Relaxed structures: Pm-3m LaAlO3(110) on Cmc21 Si2N2O(110)

4 cells of LaAlO3(110) on 3 of Si2N2O(110), with [1-10] along [1-10]; the film is strained by −2.3% and −3.7% in the plane and +1.8% along its normal. The learned potential PET-MAD placed the film on the substrate, for up to three pairs of terminations. DFT then relaxed up to 6 Å on each side of the interface, with the rest of the substrate held and the rest of the film rigid, and the same atoms of each slab alone.

The interface (28 Al, 28 La, 48 N, 108 O and 48 Si atoms), relaxed in r2SCAN+rVV10:
260
Lattice="0 5.2174 0 -14.5465 0 0 0 0 50.4" pbc="T T F"
N -13.819 2.259 6.646
N -8.97 2.259 6.646
N -4.121 2.259 6.646
Si -12.316 2.621 7.062
Si -7.467 2.621 7.062
Si -2.618 2.621 7.062
O -11.732 4.103 7.172
O -6.883 4.103 7.172
O -2.034 4.103 7.172
N -11.366 1.462 7.804
N -6.517 1.462 7.804
N -1.668 1.462 7.804
Si -14.519 1.683 8.046
Si -9.67 1.683 8.046
Si -4.821 1.683 8.046
Si -12.12 0.007 8.325
Si -7.272 0.007 8.325
Si -2.423 0.007 8.325
N -13.802 0.19 8.613
N -8.953 0.19 8.613
N -4.104 0.19 8.613
O -14.326 2.77 9.28
O -9.477 2.77 9.28
O -4.628 2.77 9.28
Si -9.701 4.314 9.731
Si -4.852 4.314 9.731
Si -0.003 4.314 9.731
N -11.379 4.71 9.79
N -6.53 4.71 9.79
N -1.681 4.71 9.79
N -13.799 4.506 11.27
N -8.95 4.506 11.27
N -4.102 4.506 11.27
Si -12.126 4.879 11.333
Si -7.277 4.879 11.333
Si -2.429 4.879 11.333
O -11.867 1.174 11.864
O -7.019 1.174 11.864
O -2.17 1.174 11.864
N -11.373 3.775 12.424
N -6.524 3.775 12.424
N -1.675 3.775 12.424
Si -9.699 4.005 12.74
Si -4.85 4.005 12.74
Si -0.001 4.005 12.74
Si -12.123 2.328 12.978
Si -7.274 2.328 12.978
Si -2.425 2.328 12.978
N -13.797 2.558 13.294
N -8.948 2.558 13.294
N -4.1 2.558 13.294
O -14.292 5.16 13.854
O -9.443 5.16 13.854
O -4.594 5.16 13.854
Si -9.699 1.455 14.39
Si -4.85 1.455 14.39
Si -0.001 1.455 14.39
N -11.373 1.84 14.455
N -6.524 1.84 14.455
N -1.675 1.84 14.455
N -13.797 1.605 15.932
N -8.948 1.605 15.932
N -4.1 1.605 15.932
Si -12.123 1.991 15.997
Si -7.274 1.991 15.997
Si -2.425 1.991 15.997
O -11.867 3.503 16.532
O -7.019 3.503 16.532
O -2.17 3.503 16.532
N -11.373 0.887 17.093
N -6.524 0.887 17.093
N -1.675 0.887 17.093
Si -9.699 1.118 17.409
Si -4.85 1.118 17.409
Si -0.001 1.118 17.409
Si -12.123 4.658 17.646
Si -7.274 4.658 17.646
Si -2.425 4.658 17.646
N -13.797 4.888 17.962
N -8.948 4.888 17.962
N -4.1 4.888 17.962
O -14.292 2.272 18.523
O -9.443 2.272 18.523
O -4.594 2.272 18.523
Si -4.845 3.778 19.049
Si -9.708 3.787 19.06
Si -0.002 3.784 19.058
N -6.527 4.142 19.119
N -11.373 4.184 19.128
N -1.675 4.186 19.131
N -13.793 3.935 20.591
N -4.095 3.903 20.578
N -8.954 3.97 20.618
Si -7.269 4.334 20.652
Si -2.428 4.331 20.68
Si -12.134 4.383 20.67
O -7.04 0.668 21.086
O -2.239 0.629 21.236
O -11.905 0.697 21.157
N -1.676 3.216 21.764
N -11.378 3.293 21.784
N -6.53 3.278 21.826
Si -0.002 3.431 22.058
Si -9.713 3.479 22.082
Si -4.818 3.475 22.073
Si -7.234 1.738 22.282
Si -12.124 1.808 22.36
Si -2.408 1.782 22.388
N -13.813 2.002 22.646
N -8.904 2.056 22.657
N -4.074 2.083 22.74
O -14.276 4.592 23.145
O -4.474 4.71 23.052
O -9.364 4.584 23.328
Si -14.539 0.856 23.698
Si -4.925 0.91 23.665
Si -9.799 0.957 23.686
N -6.549 1.265 23.754
N -1.641 1.286 23.842
N -11.383 1.366 23.785
La -7.621 3.21 24.999
O -4.281 0.831 25.243
O -9.211 1.282 25.191
Al -2.414 0.449 25.287
O -14.029 0.862 25.272
O -2.172 3.985 25.274
O -12.941 3.71 25.391
O -5.621 3.865 25.38
La -11.211 2.641 26.19
Al -12.845 0.013 26.346
La -0.359 2.927 26.266
O -11.086 0.076 26.48
O -7.502 0.064 26.495
Al -5.783 0.092 26.486
La -3.825 2.943 26.511
Al -9.271 0.182 26.651
O -2.103 1.295 26.828
O -9.279 3.725 27.351
O -13.02 1.482 27.596
O -5.513 1.458 27.662
O -13.212 4.195 27.854
O -5.427 4.205 27.921
O -2.046 4.105 28.005
O -9.336 1.185 28.074
Al -12.992 2.743 29.045
Al -9.291 2.739 29.022
O -11.169 2.818 29.013
La -7.448 0.136 29.146
La -0.241 0.15 29.148
O -0.285 2.59 29.098
Al -5.668 2.739 29.079
La -11.19 0.138 29.166
La -3.843 0.161 29.226
O -3.798 2.623 29.153
O -7.464 2.786 29.176
Al -2.034 2.854 29.284
O -9.332 4.155 30.355
O -12.925 1.423 30.451
O -5.685 1.413 30.471
O -2.034 1.418 30.477
O -13.025 4.009 30.51
O -5.6 4.008 30.539
O -9.346 1.567 30.603
O -2.025 4.023 30.622
Al -12.951 0.141 31.867
O -11.133 0.141 31.867
Al -9.314 0.141 31.867
O -7.496 0.141 31.867
Al -5.678 0.141 31.867
O -3.859 0.141 31.867
Al -2.041 0.141 31.867
O -0.223 0.141 31.867
La -11.133 2.749 31.867
La -7.496 2.749 31.867
La -3.859 2.749 31.867
La -0.223 2.749 31.867
O -12.951 1.445 33.225
O -9.314 1.445 33.225
O -5.678 1.445 33.225
O -2.041 1.445 33.225
O -12.951 4.054 33.225
O -9.314 4.054 33.225
O -5.678 4.054 33.225
O -2.041 4.054 33.225
La -11.133 0.141 34.584
La -7.496 0.141 34.584
La -3.859 0.141 34.584
La -0.223 0.141 34.584
Al -12.951 2.749 34.584
O -11.133 2.749 34.584
Al -9.314 2.749 34.584
O -7.496 2.749 34.584
Al -5.678 2.749 34.584
O -3.859 2.749 34.584
Al -2.041 2.749 34.584
O -0.223 2.749 34.584
O -12.951 1.445 35.942
O -9.314 1.445 35.942
O -5.678 1.445 35.942
O -2.041 1.445 35.942
O -12.951 4.054 35.942
O -9.314 4.054 35.942
O -5.678 4.054 35.942
O -2.041 4.054 35.942
Al -12.951 0.141 37.3
O -11.133 0.141 37.3
Al -9.314 0.141 37.3
O -7.496 0.141 37.3
Al -5.678 0.141 37.3
O -3.859 0.141 37.3
Al -2.041 0.141 37.3
O -0.223 0.141 37.3
La -11.133 2.749 37.3
La -7.496 2.749 37.3
La -3.859 2.749 37.3
La -0.223 2.749 37.3
O -12.949 4.024 38.62
O -9.312 4.024 38.62
O -5.676 4.024 38.62
O -2.039 4.024 38.62
O -12.95 1.425 38.675
O -9.313 1.425 38.675
O -5.677 1.425 38.675
O -2.04 1.425 38.675
La -11.135 0.154 39.98
La -7.498 0.154 39.98
La -3.862 0.154 39.98
La -0.225 0.154 39.98
Al -12.95 2.741 40.024
O -11.132 2.736 40.014
Al -9.313 2.741 40.024
O -7.495 2.736 40.014
Al -5.677 2.741 40.024
O -3.859 2.736 40.014
Al -2.04 2.741 40.024
O -0.222 2.736 40.014
O -12.95 4.127 41.255
O -9.314 4.127 41.255
O -5.677 4.127 41.255
O -2.04 4.127 41.255
O -12.949 1.45 41.456
O -9.312 1.45 41.456
O -5.676 1.45 41.456
O -2.039 1.45 41.456
Al -12.949 5.207 42.706
Al -9.312 5.207 42.706
Al -5.675 5.207 42.706
Al -2.039 5.207 42.706
La -11.133 2.783 42.778
La -7.496 2.783 42.778
La -3.86 2.783 42.778
La -0.223 2.783 42.778
O -11.13 0.328 42.96
O -7.494 0.328 42.96
O -3.857 0.328 42.96
O -0.221 0.328 42.96
O -12.951 3.721 43.794
O -9.315 3.721 43.794
O -5.678 3.721 43.794
O -2.042 3.721 43.794

The strained slab of Pm-3m LaAlO3(110) alone (28 Al, 28 La and 84 O atoms), relaxed in r2SCAN+rVV10:
140
Lattice="0 5.2174 0 -14.5465 0 0 0 0 32" pbc="T T F"
O -9.318 1.79 6.775
O -12.964 3.702 6.776
O -5.669 3.703 6.777
O -2.045 3.714 6.774
O -3.857 0.305 7.638
O -0.23 0.305 7.634
O -11.14 0.127 7.724
O -7.495 0.127 7.722
La -11.138 2.747 7.773
La -7.496 2.747 7.772
La -3.857 2.746 7.759
La -0.23 2.745 7.755
Al -9.317 0.344 7.889
Al -12.965 5.161 7.88
Al -5.669 5.161 7.88
Al -2.043 5.174 7.875
O -5.732 1.469 9.05
O -9.317 3.988 8.988
O -2.042 1.412 9.122
O -12.904 1.469 9.05
O -2.043 4.088 9.32
O -9.317 1.325 9.396
O -13.043 4.135 9.356
O -5.593 4.136 9.356
O -11.139 2.782 10.538
O -7.496 2.782 10.54
La -11.148 0.134 10.571
La -7.486 0.134 10.571
La -3.847 0.132 10.597
La -0.24 0.132 10.597
Al -12.961 2.734 10.551
Al -9.317 2.746 10.554
Al -5.674 2.734 10.551
O -3.859 2.672 10.571
Al -2.043 2.708 10.553
O -0.228 2.672 10.574
O -12.927 1.387 11.872
O -5.707 1.387 11.871
O -2.045 1.411 11.92
O -9.318 4.108 11.851
O -9.318 1.508 11.995
O -12.971 3.986 11.983
O -5.662 3.986 11.983
O -2.045 4.01 11.953
Al -12.954 0.126 13.287
O -11.136 0.126 13.287
Al -9.317 0.126 13.287
O -7.499 0.126 13.287
Al -5.681 0.126 13.287
O -3.862 0.126 13.287
Al -2.044 0.126 13.287
O -0.226 0.126 13.287
La -11.136 2.735 13.287
La -7.499 2.735 13.287
La -3.862 2.735 13.287
La -0.226 2.735 13.287
O -12.954 1.431 14.645
O -9.317 1.431 14.645
O -5.681 1.431 14.645
O -2.044 1.431 14.645
O -12.954 4.04 14.645
O -9.317 4.04 14.645
O -5.681 4.04 14.645
O -2.044 4.04 14.645
La -11.136 0.126 16.003
La -7.499 0.126 16.003
La -3.862 0.126 16.003
La -0.226 0.126 16.003
Al -12.954 2.735 16.003
O -11.136 2.735 16.003
Al -9.317 2.735 16.003
O -7.499 2.735 16.003
Al -5.681 2.735 16.003
O -3.862 2.735 16.003
Al -2.044 2.735 16.003
O -0.226 2.735 16.003
O -12.954 1.431 17.361
O -9.317 1.431 17.361
O -5.681 1.431 17.361
O -2.044 1.431 17.361
O -12.954 4.04 17.361
O -9.317 4.04 17.361
O -5.681 4.04 17.361
O -2.044 4.04 17.361
Al -12.954 0.126 18.72
O -11.136 0.126 18.72
Al -9.317 0.126 18.72
O -7.499 0.126 18.72
Al -5.681 0.126 18.72
O -3.862 0.126 18.72
Al -2.044 0.126 18.72
O -0.226 0.126 18.72
La -11.136 2.735 18.72
La -7.499 2.735 18.72
La -3.862 2.735 18.72
La -0.226 2.735 18.72
O -12.952 4.01 20.039
O -9.315 4.01 20.039
O -5.679 4.01 20.039
O -2.042 4.01 20.039
O -12.953 1.411 20.095
O -9.316 1.411 20.095
O -5.68 1.411 20.095
O -2.043 1.411 20.095
La -11.138 0.14 21.4
La -7.501 0.14 21.4
La -3.865 0.14 21.4
La -0.228 0.14 21.4
Al -12.953 2.727 21.444
O -11.135 2.722 21.434
Al -9.316 2.727 21.444
O -7.498 2.722 21.434
Al -5.68 2.727 21.444
O -3.862 2.722 21.434
Al -2.043 2.727 21.444
O -0.225 2.722 21.434
O -12.953 4.112 22.674
O -9.317 4.112 22.674
O -5.68 4.112 22.674
O -2.043 4.112 22.674
O -12.952 1.435 22.875
O -9.315 1.435 22.875
O -5.679 1.435 22.875
O -2.042 1.435 22.875
Al -12.952 5.192 24.126
Al -9.315 5.192 24.126
Al -5.678 5.192 24.126
Al -2.042 5.192 24.126
La -11.136 2.769 24.197
La -7.499 2.769 24.197
La -3.863 2.769 24.197
La -0.226 2.769 24.197
O -11.133 0.314 24.379
O -7.497 0.314 24.379
O -3.86 0.314 24.379
O -0.224 0.314 24.379
O -12.954 3.707 25.213
O -9.318 3.707 25.213
O -5.681 3.707 25.213
O -2.045 3.707 25.213
